Relaxed surfaces of CuIr2B (P63/mmc)

Miller indices refer to the conventional cell with roughly a = 2.8 Å, c = 14.5 Å. A slab's termination, or an adsorbate's site, needn't be the most stable one. Unless it was free, the lattice is the bulk crystal's, which may come from another functional.

A (0001) slab (2 B, 2 Cu and 4 Ir atoms), relaxed in RPBE with the first 4 atoms held:
8
Lattice="2.7804 0 0 -1.3902 2.4079 0 0 0 26.8909" pbc="T T F"
Ir 1.39 0.803 5.871
B 0 0 7.352
Ir 1.39 0.803 8.905
Cu 0 0 11.097
Ir 0 1.605 13.311
B 0 0 14.815
Ir 0 1.605 16.306
Cu 0 0 18.486

A (0001) slab with H2O added as an adsorbate (14 B, 14 Cu, 2 H, 28 Ir and 1 O atoms), relaxed in RPBE with the first 28 atoms held:
59
Lattice="-1.3902 7.2237 0 -6.951 2.4079 0 0 0 26.8909" pbc="T T F"
Cu 0 0 5.93
Cu -4.171 2.408 5.93
Cu -1.39 2.408 5.93
Cu -5.561 4.816 5.93
Cu -2.78 4.816 5.93
Cu -6.951 7.224 5.93
Cu -4.171 7.224 5.93
Ir -2.78 1.605 8.109
Ir -6.951 4.013 8.109
Ir -4.171 4.013 8.109
Ir -1.39 4.013 8.109
Ir -5.561 6.421 8.109
Ir -2.78 6.421 8.109
Ir -6.951 8.829 8.109
B 0 0 9.602
B -4.171 2.408 9.602
B -1.39 2.408 9.602
B -5.561 4.816 9.602
B -2.78 4.816 9.602
B -6.951 7.224 9.602
B -4.171 7.224 9.602
Ir -2.78 1.605 11.097
Ir -6.951 4.013 11.097
Ir -4.171 4.013 11.097
Ir -1.39 4.013 11.097
Ir -5.561 6.421 11.097
Ir -2.78 6.421 11.097
Ir -6.951 8.829 11.097
Cu -4.171 2.383 13.308
Cu -1.39 2.41 13.292
Cu -5.559 4.814 13.291
Cu -2.78 4.816 13.289
Cu -6.928 7.234 13.308
Cu -4.192 7.238 13.309
Cu -1.393 7.223 13.292
Ir -1.385 0.802 15.474
Ir -5.563 3.214 15.472
Ir -2.778 3.215 15.473
Ir -6.952 5.615 15.472
Ir -4.167 5.615 15.473
Ir -1.391 5.617 15.47
Ir -5.56 8.026 15.549
B -4.172 2.448 17.026
B -1.399 2.401 17.015
B -5.566 4.823 17.016
B -2.779 4.819 17.011
B -6.985 7.203 17.028
B -4.138 7.2 17.028
B -8.334 9.626 17.014
Ir -1.377 0.796 18.496
Ir -5.571 3.225 18.494
Ir -2.78 3.221 18.496
Ir -6.968 5.601 18.494
Ir -4.167 5.604 18.498
Ir -1.411 5.613 18.494
Ir -5.565 8.023 18.484
O -5.467 8.039 20.875
H -3.537 1.624 20.988
H -4.832 7.305 21

A (0001) slab with H2O added as an adsorbate (14 B, 14 Cu, 2 H, 28 Ir and 1 O atoms), relaxed in RPBE with the first 28 atoms held:
59
Lattice="-1.3902 7.2237 0 -6.951 2.4079 0 0 0 26.8909" pbc="T T F"
Ir -1.39 0.803 5.871
Ir -5.561 3.211 5.871
Ir -2.78 3.211 5.871
Ir -6.951 5.618 5.871
Ir -4.171 5.618 5.871
Ir -1.39 5.618 5.871
Ir -5.561 8.026 5.871
B 0 0 7.352
B -4.171 2.408 7.352
B -1.39 2.408 7.352
B -5.561 4.816 7.352
B -2.78 4.816 7.352
B -6.951 7.224 7.352
B -4.171 7.224 7.352
Ir -1.39 0.803 8.905
Ir -5.561 3.211 8.905
Ir -2.78 3.211 8.905
Ir -6.951 5.618 8.905
Ir -4.171 5.618 8.905
Ir -1.39 5.618 8.905
Ir -5.561 8.026 8.905
Cu 0 0 11.097
Cu -4.171 2.408 11.097
Cu -1.39 2.408 11.097
Cu -5.561 4.816 11.097
Cu -2.78 4.816 11.097
Cu -6.951 7.224 11.097
Cu -4.171 7.224 11.097
Ir -2.78 1.605 13.298
Ir -6.951 4.012 13.3
Ir -4.171 4.013 13.298
Ir -1.391 4.013 13.298
Ir -5.561 6.421 13.296
Ir -2.779 6.421 13.301
Ir -6.951 8.829 13.301
B -6.949 2.407 14.799
B -4.175 2.402 14.792
B -1.383 2.407 14.792
B -5.567 4.813 14.79
B -2.785 4.821 14.792
B -6.951 7.231 14.789
B -4.163 7.219 14.79
Ir -2.778 1.604 16.269
Ir -6.95 4.004 16.292
Ir -4.174 4.011 16.27
Ir -1.39 4.017 16.27
Ir -5.562 6.422 16.263
Ir -2.771 6.425 16.292
Ir -6.957 8.832 16.295
Cu -4.137 2.413 18.444
Cu -1.409 2.428 18.437
Cu -5.534 4.84 18.438
Cu -2.791 4.794 18.441
Cu -6.943 7.181 18.444
Cu -4.204 7.231 18.435
Cu -8.325 9.618 18.516
O -0.114 0.105 20.932
H -7.009 3.482 21.01
H -2.456 7.137 21.01

A (0001) slab with NH3 added as an adsorbate (14 B, 14 Cu, 3 H, 28 Ir and 1 N atoms), relaxed in RPBE with the first 28 atoms held:
60
Lattice="-1.3902 7.2237 0 -6.951 2.4079 0 0 0 26.8909" pbc="T T F"
Cu 0 0 5.93
Cu -4.171 2.408 5.93
Cu -1.39 2.408 5.93
Cu -5.561 4.816 5.93
Cu -2.78 4.816 5.93
Cu -6.951 7.224 5.93
Cu -4.171 7.224 5.93
Ir -2.78 1.605 8.109
Ir -6.951 4.013 8.109
Ir -4.171 4.013 8.109
Ir -1.39 4.013 8.109
Ir -5.561 6.421 8.109
Ir -2.78 6.421 8.109
Ir -6.951 8.829 8.109
B 0 0 9.602
B -4.171 2.408 9.602
B -1.39 2.408 9.602
B -5.561 4.816 9.602
B -2.78 4.816 9.602
B -6.951 7.224 9.602
B -4.171 7.224 9.602
Ir -2.78 1.605 11.097
Ir -6.951 4.013 11.097
Ir -4.171 4.013 11.097
Ir -1.39 4.013 11.097
Ir -5.561 6.421 11.097
Ir -2.78 6.421 11.097
Ir -6.951 8.829 11.097
Cu -6.922 2.422 13.312
Cu -4.198 2.426 13.312
Cu -1.39 2.407 13.29
Cu -5.563 4.783 13.312
Cu -2.781 4.816 13.29
Cu -6.95 7.224 13.29
Cu -4.171 7.224 13.287
Ir -1.395 0.801 15.47
Ir -2.773 3.21 15.473
Ir -6.954 5.625 15.473
Ir -4.169 5.624 15.47
Ir -1.394 5.613 15.473
Ir -5.557 8.023 15.47
Ir -5.561 3.211 15.588
B -4.124 2.382 17.025
B -1.376 2.403 17.012
B -2.792 4.806 17.012
B -5.562 4.87 17.025
B -6.954 7.238 17.012
B -4.171 7.224 17.006
B -1.436 7.196 17.025
Ir -1.411 0.801 18.494
Ir -5.561 3.211 18.489
Ir -2.755 3.207 18.495
Ir -6.961 5.643 18.495
Ir -4.161 5.638 18.494
Ir -1.406 5.598 18.495
Ir -5.549 8.009 18.494
N -5.561 3.211 20.675
H -5.491 2.25 21.021
H -6.427 3.63 21.021
H -4.764 3.751 21.021

A (0001) slab with NH3 added as an adsorbate (14 B, 14 Cu, 3 H, 28 Ir and 1 N atoms), relaxed in RPBE with the first 28 atoms held:
60
Lattice="-1.3902 7.2237 0 -6.951 2.4079 0 0 0 26.8909" pbc="T T F"
Ir -1.39 0.803 5.871
Ir -5.561 3.211 5.871
Ir -2.78 3.211 5.871
Ir -6.951 5.618 5.871
Ir -4.171 5.618 5.871
Ir -1.39 5.618 5.871
Ir -5.561 8.026 5.871
B 0 0 7.352
B -4.171 2.408 7.352
B -1.39 2.408 7.352
B -5.561 4.816 7.352
B -2.78 4.816 7.352
B -6.951 7.224 7.352
B -4.171 7.224 7.352
Ir -1.39 0.803 8.905
Ir -5.561 3.211 8.905
Ir -2.78 3.211 8.905
Ir -6.951 5.618 8.905
Ir -4.171 5.618 8.905
Ir -1.39 5.618 8.905
Ir -5.561 8.026 8.905
Cu 0 0 11.097
Cu -4.171 2.408 11.097
Cu -1.39 2.408 11.097
Cu -5.561 4.816 11.097
Cu -2.78 4.816 11.097
Cu -6.951 7.224 11.097
Cu -4.171 7.224 11.097
Ir -2.777 1.605 13.303
Ir -6.952 4.016 13.303
Ir -4.17 4.013 13.298
Ir -1.392 4.011 13.303
Ir -5.562 6.421 13.298
Ir -2.78 6.422 13.298
Ir -6.951 8.829 13.294
B -6.95 2.421 14.786
B -4.159 2.401 14.786
B -1.39 2.408 14.809
B -5.567 4.805 14.791
B -2.768 4.816 14.791
B -6.963 7.218 14.786
B -4.177 7.235 14.791
Ir -2.77 1.612 16.307
Ir -6.962 4.019 16.307
Ir -4.163 4.01 16.263
Ir -1.389 4.001 16.307
Ir -5.568 6.416 16.263
Ir -2.781 6.429 16.263
Ir -6.951 8.829 16.25
Cu -4.238 2.432 18.429
Cu -5.509 4.826 18.433
Cu -2.815 4.856 18.433
Cu -4.188 7.173 18.433
Cu -1.377 7.153 18.429
Cu -6.897 7.27 18.429
Cu -1.39 2.408 18.571
N -1.39 2.408 20.686
H -1.383 1.453 21.049
H -2.221 2.88 21.049
H -0.566 2.892 21.049
